Relaxed crystal structures

Th5Si4 (P41212), relaxed in r2SCAN:
{"group": "P4_12_12", "cell": {"a": 7.866, "c": 15.052}, "sites": [["Th", "4a", 0.187, 0.187, 0], ["Th", "8b", 0.0018, 0.6288, 0.7], ["Th", "8b", -0.0111, 0.8644, 0.1248], ["Si", "8b", 0.0671, 0.2939, 0.81], ["Si", "8b", 0.1653, 0.8035, 0.9467]]}

Y5Si4 (P41212), relaxed in r2SCAN:
{"group": "P4_12_12", "cell": {"a": 7.681, "c": 14.253}, "sites": [["Y", "4a", 0.1849, 0.1849, 0], ["Y", "8b", 0.0093, 0.6323, 0.7052], ["Y", "8b", -0.0132, 0.8647, 0.1232], ["Si", "8b", 0.0654, 0.2917, 0.8105], ["Si", "8b", 0.1614, 0.8004, 0.9407]]}
